Relaxed structures from a DFT study of F on O's site in amorphous In-Ga-Zn oxide (In:Ga:Zn = 2:2:1)

They can include metastable forms and reference structures, such as a clean host or a free molecule. Learned potentials proposed many of the starting structures, and made any amorphous part.

A periodic cell (FGa28In28O97Zn14, charge +1), relaxed in r2SCAN:
168
Lattice="12.8972 0 0 0 12.8972 0 0 0 12.8972" pbc="T T T"
O 9.467 2.335 0.149
O 10.236 4.98 0.169
Zn 0.963 12.455 0.294
Ga 8.037 3.557 0.354
O 9.224 7.947 0.376
O 7.12 10.19 0.566
O 1.963 1.077 0.714
Ga 11.256 3.508 0.746
In 5.369 1.342 0.769
Ga 10.616 6.737 0.757
O 11.796 10.671 0.846
O 4.737 12.094 0.875
Ga 10.131 11.457 1.114
Ga 4.26 4.505 1.221
O 12.882 4.652 1.159
O 12.226 7.597 1.157
O 1.957 8.707 1.436
In 3.187 10.725 1.447
Ga 8.248 9.009 1.491
O 7.113 0.631 1.593
O 5.893 5.372 1.63
O 4.141 2.767 1.7
O 2.819 5.551 1.725
Zn 6.601 11.715 1.712
Zn 0.078 9.448 1.773
O 4.564 9.201 1.995
O 1.304 11.292 2.049
O 10.119 0.088 2.177
O 8.152 3.697 2.201
In 8.746 1.673 2.313
O 9.411 10.223 2.258
Zn 2.535 1.807 2.404
Ga 1.277 4.788 2.448
O 10.871 3.034 2.515
O 10.498 6.25 2.652
In 3.132 7.484 2.732
O 7.272 8.454 2.936
Ga 12.137 7.017 2.952
O 1.346 3.138 3.171
Zn 9.623 4.624 3.212
O 12.816 0.603 3.34
Ga 6.216 5.598 3.397
Ga 5.828 9.52 3.351
O 12.224 8.852 3.527
O 0.789 6.187 3.579
O 6.337 11.28 3.583
Ga 1.303 12.344 3.587
Ga 11.121 0.034 3.717
O 2.952 0.241 3.687
O 4.639 6.541 3.822
Zn 10.373 9.723 3.851
In 12.393 2.662 4.058
O 7.55 1.36 4.266
O 2.5 8.644 4.33
O 7.553 6.208 4.439
O 5.905 4.12 4.509
O 10.656 11.467 4.661
O 10.798 1.435 4.894
Zn 7.484 12.201 4.948
Ga 6.077 2.358 4.967
O 11.776 4.598 5.036
O 9.809 8.29 4.955
O 9.081 4.074 5.144
In 7.756 8.188 5.134
O 5.597 8.931 5.102
In 0.589 9.284 5.088
O 0.98 11.326 5.064
O 2.628 4.508 5.29
In 3.966 12.738 5.527
O 4.403 1.916 5.637
In 0.747 5.209 5.658
In 4.118 5.762 5.686
In 8.996 2.026 5.763
F 12.75 7.304 5.798
Ga 3.471 8.987 5.869
O 0.606 2.777 5.964
Zn 2.559 2.679 6.062
In 7.306 4.963 6.143
O 7.814 10.231 6.098
O 4.014 10.714 6.098
Ga 10.47 4.553 6.308
Ga 5.898 10.421 6.341
O 5.992 12.372 6.311
O 8.729 0.096 6.53
In 10.909 8.018 6.639
O 6.948 2.558 6.675
O 11.924 9.937 6.698
In 10.592 11.927 6.678
O 3.878 7.489 6.86
O 1.754 9.234 6.869
O 2.51 0.135 7.052
O 5.425 5.106 7.132
O 7.453 7.124 7.058
In 1.027 11.569 7.122
Zn 12.285 2.044 7.256
O 10.428 6.085 7.274
O 10.337 2.945 7.358
O 12.268 0.083 7.547
O 1.36 5.919 7.573
Zn 5.63 7.494 7.783
In 7.145 0.431 7.948
In 5.152 3.208 7.916
O 8.27 4.751 8.015
Ga 1.542 7.753 8.007
O 5.984 9.522 7.999
O 3.017 2.931 8.092
Ga 8.832 6.587 8.266
O 9.646 8.396 8.288
In 8.234 10.011 8.286
O 10.018 11.163 8.49
O 12.683 7.994 8.747
O 5.319 1.212 8.771
Ga 9.077 3.308 8.785
In 3.264 0.756 8.886
In 11.602 9.853 8.873
O 0.041 2.677 9.002
In 1.574 4.281 8.97
O 0.528 11.093 9.127
O 7.16 11.636 9.203
O 8.064 1.899 9.346
O 2.55 8.467 9.423
Zn 5.348 10.725 9.354
O 5.473 7.372 9.733
In 12.721 0.313 9.803
O 3.168 5.664 9.815
O 3.693 11.648 9.764
O 5.412 3.659 9.96
O 8.416 6.604 10.108
O 10.949 1.373 10.23
O 10.04 4.053 10.201
O 1.788 0.779 10.28
O 12.86 4.943 10.262
Ga 3.719 7.359 10.335
Ga 11.729 3.193 10.355
In 2.089 10.359 10.367
O 8.008 9.308 10.507
In 12.595 7.072 10.589
Ga 7.019 7.732 10.619
In 6.274 1.896 10.7
Ga 4.034 4.414 10.835
O 11.066 9.605 10.841
Ga 9.48 5.46 11.31
O 2.485 3.512 11.351
Zn 9.613 8.513 11.395
O 5.475 10.607 11.396
O 7.398 0.354 11.536
In 9.418 0.879 11.505
O 10.75 6.868 11.46
In 7.562 11.177 11.497
O 0.722 9.245 11.634
O 4.462 0.955 11.674
O 12.728 12.163 11.669
Ga 4.26 11.992 11.79
Zn 2.47 1.631 11.882
O 1.259 6.588 11.897
O 3.636 8.256 11.979
Ga 12.169 10.458 11.966
O 12.258 2.991 12.136
In 0.869 4.552 12.198
O 7.828 5.051 12.183
O 2.642 11.187 12.305
O 9.519 11.781 12.315
O 4.616 5.183 12.389
O 6.485 7.604 12.382
O 6.446 2.829 12.637
Ga 1.884 8.116 12.61
Ga 6.307 5.858 12.78
Zn 5.347 9.142 12.818

A periodic cell (FGa28In28O97Zn14, charge +1), relaxed in HSE06:
168
Lattice="12.8972 0 0 0 12.8972 0 0 0 12.8972" pbc="T T T"
O 9.481 2.315 0.156
O 10.264 4.989 0.158
Ga 8.06 3.535 0.343
Zn 0.948 12.451 0.319
O 9.225 7.952 0.374
O 7.128 10.192 0.563
O 1.959 1.072 0.709
In 5.36 1.355 0.749
Ga 11.298 3.535 0.754
Ga 10.597 6.739 0.775
O 11.826 10.701 0.843
O 4.715 12.095 0.876
O 0.029 4.657 1.135
Ga 10.152 11.459 1.127
Ga 4.261 4.513 1.231
O 12.2 7.602 1.171
O 1.961 8.697 1.425
In 3.182 10.719 1.433
Ga 8.258 9.02 1.49
O 7.079 0.626 1.578
O 5.902 5.361 1.638
O 4.142 2.768 1.678
Zn 6.562 11.712 1.707
O 2.834 5.564 1.751
Zn 0.073 9.437 1.774
O 4.557 9.212 2.007
O 1.324 11.288 2.065
O 10.099 0.087 2.202
O 8.184 3.658 2.188
In 8.702 1.639 2.304
O 9.442 10.212 2.251
Zn 2.534 1.806 2.399
O 10.935 3.062 2.514
Ga 1.283 4.799 2.451
O 10.492 6.243 2.659
In 3.148 7.506 2.731
O 7.281 8.457 2.925
Ga 12.122 7.021 2.958
O 1.354 3.149 3.17
Zn 9.656 4.583 3.208
Ga 5.841 9.516 3.349
O 12.814 0.594 3.361
Ga 6.204 5.598 3.405
O 12.226 8.852 3.538
O 0.75 6.167 3.589
O 6.35 11.269 3.577
Ga 1.3 12.334 3.603
Ga 11.112 0.057 3.734
O 2.933 0.244 3.712
O 4.626 6.532 3.822
Zn 10.377 9.744 3.87
In 12.414 2.664 4.067
O 7.546 1.357 4.265
O 2.478 8.611 4.342
O 5.914 4.106 4.49
O 7.525 6.213 4.455
O 10.665 11.49 4.684
O 10.79 1.464 4.888
Ga 6.072 2.356 4.971
O 9.788 8.311 4.961
Zn 7.474 12.203 4.954
O 9.076 4.077 5.148
O 11.783 4.58 5.079
In 7.746 8.183 5.135
O 5.632 8.923 5.093
In 0.579 9.277 5.103
O 0.975 11.31 5.078
O 2.612 4.543 5.318
In 3.959 12.735 5.532
O 4.397 1.903 5.62
In 0.734 5.229 5.664
In 4.118 5.772 5.688
In 8.989 2.036 5.757
F 12.721 7.309 5.813
Ga 3.444 8.985 5.875
O 0.614 2.752 5.958
O 4.024 10.7 6.034
Zn 2.568 2.703 6.051
In 7.295 4.957 6.137
O 7.812 10.239 6.104
Ga 10.453 4.559 6.319
Ga 5.899 10.418 6.323
O 5.981 12.368 6.311
O 8.73 0.118 6.537
In 10.874 8.03 6.637
O 6.939 2.555 6.666
O 11.918 9.917 6.708
In 10.578 11.941 6.689
O 3.901 7.494 6.841
O 1.748 9.217 6.872
O 2.528 0.089 7.073
O 5.415 5.068 7.103
O 7.441 7.123 7.053
In 1.003 11.588 7.122
Zn 12.281 2.052 7.256
O 10.411 6.101 7.267
O 10.327 2.95 7.358
O 12.257 0.082 7.554
O 1.343 5.928 7.583
Zn 5.634 7.536 7.779
In 7.141 0.432 7.941
In 5.152 3.201 7.926
O 8.275 4.753 7.991
Ga 1.514 7.758 8.026
O 5.979 9.546 7.989
O 3.019 2.933 8.092
Ga 8.815 6.59 8.258
O 9.619 8.4 8.281
In 8.228 10.02 8.275
O 10.02 11.147 8.473
O 5.314 1.206 8.765
Ga 9.067 3.314 8.776
O 12.676 8.002 8.78
In 3.272 0.745 8.884
In 11.603 9.857 8.875
O 0.035 2.686 9.001
In 1.578 4.28 8.954
O 0.529 11.095 9.118
O 7.169 11.639 9.187
O 8.032 1.92 9.307
O 2.545 8.466 9.425
Zn 5.36 10.742 9.359
O 5.471 7.395 9.727
In 12.731 0.319 9.81
O 3.166 5.657 9.837
O 3.688 11.643 9.775
O 5.399 3.633 9.964
O 8.398 6.588 10.099
O 10.039 4.049 10.193
O 1.792 0.797 10.259
O 10.961 1.361 10.251
O 12.879 4.936 10.251
Ga 3.72 7.359 10.326
Ga 11.726 3.188 10.355
In 2.086 10.362 10.36
O 8.002 9.308 10.512
In 12.578 7.035 10.58
Ga 7.02 7.728 10.615
In 6.294 1.884 10.689
Ga 4.039 4.407 10.847
O 11.064 9.64 10.839
Ga 9.482 5.46 11.303
O 2.498 3.514 11.382
O 10.736 6.873 11.43
Zn 9.623 8.526 11.391
O 5.49 10.621 11.401
O 7.444 0.346 11.491
In 9.453 0.861 11.539
In 7.572 11.176 11.499
O 0.735 9.273 11.638
O 4.48 0.944 11.672
O 12.74 12.172 11.662
Ga 4.26 11.985 11.793
Zn 2.473 1.625 11.879
O 1.225 6.603 11.899
O 3.635 8.24 11.974
Ga 12.182 10.47 11.96
O 12.264 3.012 12.129
In 0.884 4.558 12.177
O 7.848 5.046 12.205
O 2.652 11.172 12.3
O 9.521 11.782 12.341
O 4.639 5.162 12.398
O 6.481 7.584 12.371
O 6.478 2.803 12.617
Ga 1.883 8.123 12.594
Ga 6.322 5.845 12.793
Zn 5.36 9.134 12.802

A periodic cell (FGa28In28O97Zn14, charge -1), relaxed in r2SCAN:
168
Lattice="12.8972 0 0 0 12.8972 0 0 0 12.8972" pbc="T T T"
O 10.314 5.041 0.13
O 9.441 2.4 0.157
O 9.257 7.925 0.316
Ga 7.988 3.588 0.372
Zn 0.817 12.422 0.426
O 7.181 10.249 0.549
In 5.396 1.374 0.741
O 1.884 1.007 0.762
Ga 11.221 3.515 0.758
Ga 10.626 6.75 0.811
Ga 4.08 4.448 0.863
O 11.891 10.778 0.88
O 4.756 12.155 0.907
Ga 10.153 11.463 1.094
O 12.839 4.57 1.232
O 12.192 7.655 1.186
Ga 8.272 9.007 1.415
O 1.944 8.715 1.457
In 3.189 10.7 1.462
O 7.149 0.717 1.583
O 4.13 2.772 1.635
O 5.666 5.375 1.598
O 2.713 5.476 1.581
Zn 6.673 11.789 1.67
Zn 0.098 9.486 1.809
O 4.63 9.281 1.921
O 10.06 0.073 2.166
O 8.115 3.746 2.203
O 9.497 10.159 2.183
O 1.401 11.359 2.196
Zn 2.534 1.85 2.295
In 8.772 1.737 2.364
O 10.781 3.042 2.517
Ga 1.25 4.774 2.5
O 10.525 6.26 2.694
In 2.836 7.34 2.846
O 7.297 8.482 2.862
Ga 12.154 7.081 3.006
O 12.719 0.585 3.235
O 1.355 3.104 3.216
Zn 9.512 4.703 3.225
Ga 5.885 9.601 3.254
Ga 5.888 5.54 3.409
O 0.903 6.343 3.415
O 12.218 8.932 3.536
O 6.466 11.332 3.537
Ga 1.265 12.461 3.693
Ga 11.059 12.891 3.708
Zn 10.338 9.697 3.841
O 2.755 0.629 4.022
In 12.297 2.646 4.013
O 4.351 6.464 3.956
O 7.581 1.335 4.281
O 2.454 8.789 4.324
O 5.96 3.999 4.422
O 7.296 6.215 4.38
O 10.556 11.447 4.662
O 10.692 1.427 4.818
O 9.727 8.243 4.893
Zn 7.575 12.209 4.949
Ga 6.099 2.309 4.994
O 5.643 9.03 5.004
Zn 2.434 2.536 5.095
O 9.059 4.142 5.135
O 11.858 4.561 5.073
In 7.679 8.158 5.059
O 0.861 11.42 5.126
In 0.547 9.325 5.162
O 2.503 4.445 5.276
F 12.559 7.315 5.6
O 4.406 2.025 5.756
In 8.977 2.059 5.794
O 0.56 2.398 5.796
Ga 3.491 9.131 5.8
In 3.98 12.872 5.761
In 3.701 5.946 5.954
O 4.091 10.833 5.966
In 7.17 4.97 6.093
O 7.863 10.254 6.082
In 0.698 4.895 6.209
Ga 10.473 4.562 6.279
Ga 5.957 10.482 6.277
O 6.058 12.437 6.319
O 8.77 0.115 6.58
In 10.829 7.988 6.579
O 6.974 2.558 6.681
O 11.868 9.865 6.7
In 10.583 11.873 6.688
O 1.832 6.549 6.939
O 4.093 7.792 6.863
O 1.809 9.516 6.894
O 5.258 5.064 7.038
O 7.45 7.121 7.025
Zn 12.284 1.95 7.229
In 1.07 11.632 7.192
O 2.565 0.152 7.288
O 10.324 2.954 7.343
O 10.429 6.065 7.296
O 12.229 0.005 7.568
Zn 5.722 7.632 7.816
In 5.059 3.196 7.893
In 7.186 0.442 7.984
O 8.223 4.746 7.958
Ga 1.676 8 7.999
O 6.037 9.642 7.973
Ga 8.803 6.559 8.253
O 9.637 8.362 8.29
In 8.244 10.012 8.292
O 10.036 11.111 8.504
In 1.337 4.08 8.744
O 12.798 7.965 8.741
O 5.342 1.21 8.758
Ga 9.046 3.333 8.766
In 11.628 9.793 8.879
O 3.155 3.003 8.979
In 3.29 0.8 9.135
O 12.804 2.41 9.074
O 0.512 11.076 9.182
O 7.204 11.653 9.261
O 8.087 1.901 9.37
Zn 5.362 10.749 9.384
O 2.646 8.569 9.469
O 5.464 7.454 9.743
O 3.035 5.698 9.832
O 3.719 11.662 9.836
In 12.673 0.283 9.861
O 5.553 3.758 9.904
O 8.347 6.554 10.088
O 10.012 4.035 10.207
O 10.863 1.302 10.329
O 12.885 4.756 10.313
O 1.736 0.734 10.441
Ga 11.656 3.082 10.432
Ga 3.714 7.316 10.38
In 2.094 10.401 10.441
In 12.623 6.877 10.476
O 8.013 9.288 10.498
Ga 3.944 4.307 10.622
In 6.269 1.958 10.668
Ga 7.009 7.723 10.655
O 11.049 9.661 10.847
Ga 9.464 5.472 11.305
O 10.744 6.859 11.266
Zn 9.643 8.487 11.326
O 5.477 10.591 11.431
In 7.566 11.173 11.485
O 7.309 0.366 11.576
In 9.321 0.895 11.569
O 4.444 0.967 11.645
O 0.745 9.273 11.682
O 12.704 12.154 11.711
Ga 4.285 11.998 11.844
O 2.733 3.568 11.948
Zn 2.445 1.634 11.974
O 1.139 6.563 11.954
O 3.6 8.202 12.027
Ga 12.186 10.437 11.98
O 12.246 2.933 12.195
O 4.66 5.246 12.158
In 0.892 4.501 12.274
O 7.85 5.131 12.279
O 9.503 11.793 12.319
O 6.507 7.64 12.427
O 2.67 11.19 12.361
O 6.426 2.878 12.606
Ga 1.843 8.078 12.634
Ga 6.256 5.883 12.809
Zn 5.308 9.128 12.845

A periodic cell (FGa28In28O97Zn14, charge -1), relaxed in HSE06:
168
Lattice="12.8972 0 0 0 12.8972 0 0 0 12.8972" pbc="T T T"
O 10.363 5.043 0.121
O 9.47 2.381 0.177
O 9.266 7.918 0.31
Ga 8.024 3.565 0.376
Zn 0.895 12.443 0.376
O 7.198 10.247 0.537
O 1.888 1.076 0.711
In 5.417 1.378 0.729
Ga 11.264 3.516 0.776
Ga 10.612 6.742 0.836
O 11.852 10.739 0.873
O 4.758 12.169 0.906
Ga 4.2 4.477 1.085
Ga 10.146 11.45 1.113
O 0.02 4.521 1.221
O 12.178 7.645 1.184
Ga 8.276 9.001 1.408
O 1.962 8.669 1.464
In 3.203 10.721 1.464
O 7.151 0.706 1.571
O 4.167 2.75 1.663
O 5.76 5.413 1.688
O 2.765 5.45 1.682
Zn 6.653 11.78 1.667
Zn 0.114 9.485 1.808
O 4.65 9.341 1.928
O 1.368 11.313 2.12
O 10.041 0.056 2.197
O 8.166 3.703 2.204
O 9.486 10.149 2.196
Zn 2.566 1.774 2.317
In 8.76 1.705 2.365
O 10.852 3.048 2.534
Ga 1.276 4.728 2.53
O 10.534 6.239 2.702
O 7.299 8.438 2.829
In 2.784 7.322 2.894
Ga 12.155 7.075 2.988
O 12.709 0.557 3.239
Zn 9.572 4.642 3.238
O 1.416 3.07 3.264
Ga 5.921 9.583 3.259
O 0.876 6.307 3.411
Ga 5.905 5.627 3.495
O 12.222 8.91 3.539
O 6.509 11.311 3.53
Ga 1.231 12.384 3.647
Ga 11.049 0.005 3.731
O 2.803 0.408 3.843
Zn 10.352 9.71 3.846
In 12.344 2.612 4.049
O 4.342 6.508 3.991
O 7.554 1.364 4.276
O 5.955 4.043 4.428
O 2.389 8.739 4.376
O 7.324 6.231 4.453
O 10.565 11.454 4.687
O 10.672 1.442 4.824
O 9.734 8.259 4.902
Zn 7.537 12.248 4.947
Ga 6.055 2.342 4.962
O 5.758 9.008 5.002
O 11.878 4.497 5.143
In 7.709 8.166 5.082
O 0.806 11.372 5.092
Zn 2.427 2.657 5.184
O 9.059 4.138 5.154
In 0.502 9.293 5.192
O 2.429 4.569 5.299
O 4.335 1.978 5.566
F 12.511 7.256 5.62
In 3.951 12.83 5.619
In 8.941 2.075 5.785
O 0.595 2.248 5.787
Ga 3.408 9.156 5.843
O 4.132 10.798 5.783
In 3.696 5.995 5.993
In 7.157 4.961 6.124
O 7.893 10.288 6.122
Ga 5.97 10.479 6.243
Ga 10.464 4.546 6.304
In 0.661 5.085 6.257
O 6.021 12.437 6.306
O 8.735 0.154 6.587
In 10.784 7.981 6.598
O 6.899 2.586 6.657
O 11.86 9.81 6.715
In 10.514 11.881 6.693
O 4.125 7.84 6.845
O 1.843 6.677 6.949
O 1.791 9.566 6.912
O 5.238 5.063 7.034
O 7.457 7.131 7.052
In 1.006 11.655 7.145
O 2.604 0.019 7.204
Zn 12.247 1.927 7.193
O 10.414 6.058 7.309
O 10.29 2.941 7.351
O 12.178 12.882 7.55
Zn 5.742 7.694 7.812
In 5.026 3.226 7.924
In 7.14 0.439 7.975
O 8.211 4.745 7.968
O 6.024 9.691 7.954
Ga 1.66 8.077 8.056
Ga 8.788 6.556 8.274
O 9.617 8.358 8.305
In 8.232 10.021 8.295
O 10.031 11.09 8.492
O 3.057 2.871 8.586
In 1.276 3.96 8.672
O 5.331 1.226 8.759
Ga 9.025 3.326 8.769
O 12.809 7.989 8.795
In 11.629 9.803 8.884
In 3.267 0.773 9.009
O 12.747 2.375 9.059
O 0.494 11.099 9.157
O 8.023 1.924 9.334
O 7.21 11.661 9.257
Zn 5.364 10.771 9.389
O 2.668 8.676 9.476
O 5.496 7.546 9.744
O 3.728 11.694 9.849
In 12.662 0.276 9.859
O 5.417 3.722 9.945
O 3.129 5.793 9.866
O 8.324 6.532 10.104
O 9.99 4.012 10.217
O 12.885 4.72 10.281
O 1.747 0.719 10.36
O 10.853 1.275 10.358
Ga 11.63 3.061 10.438
In 12.614 6.807 10.447
Ga 3.749 7.433 10.36
O 8.033 9.299 10.512
In 2.067 10.491 10.451
In 6.252 1.949 10.663
Ga 7.034 7.74 10.674
Ga 3.966 4.457 10.765
O 11.067 9.681 10.846
O 10.736 6.846 11.202
Ga 9.472 5.466 11.309
Zn 9.678 8.493 11.323
O 5.489 10.61 11.435
O 7.334 0.367 11.547
In 7.572 11.18 11.482
In 9.332 0.879 11.616
O 4.475 0.978 11.671
O 2.642 3.553 11.728
O 0.788 9.324 11.715
O 12.742 12.14 11.698
Ga 4.303 12.017 11.839
Zn 2.475 1.629 11.9
O 1.112 6.566 11.947
O 3.611 8.212 12.043
Ga 12.197 10.437 11.994
O 12.238 2.939 12.185
In 0.888 4.49 12.24
O 7.88 5.135 12.329
O 4.691 5.198 12.328
O 9.494 11.795 12.345
O 6.502 7.634 12.431
O 2.688 11.23 12.368
O 6.475 2.857 12.595
Ga 1.848 8.075 12.623
Ga 6.304 5.898 12.877
Zn 5.323 9.145 12.861
